Relaxed structures from a DFT study of these cases:
- solid B3N3H6 (SMILES B1NBNBN1); molecular crystal, 4 formula units per primitive cell
- gaseous B3N3H6 (SMILES B1NBNBN1); 4 formula units per primitive cell

They can include metastable forms, forms that only their symmetry keeps from distorting, and reference structures, such as a clean host or a free molecule. Many lattices were held, and may come from another functional.

The crystal (B3N3H6), relaxed in rev-vdW-DF2 with the lattice free:
{"group": "P4_32_12", "cell": {"a": 5.289, "c": 16.204}, "sites": [["B", "4a", 0.1588, 0.1588, 0], ["B", "8b", 0.0598, 0.1586, 0.3091], ["H", "4a", 0.002, 0.002, 0.5], ["H", "4a", 0.1781, 0.8219, 0.25], ["H", "8b", 0.008, 0.3724, 0.0989], ["H", "8b", 0.1692, 0.2309, 0.6423], ["N", "4a", 0.0419, 0.9581, 0.25], ["N", "8b", 0.1371, 0.6549, 0.8082]]}
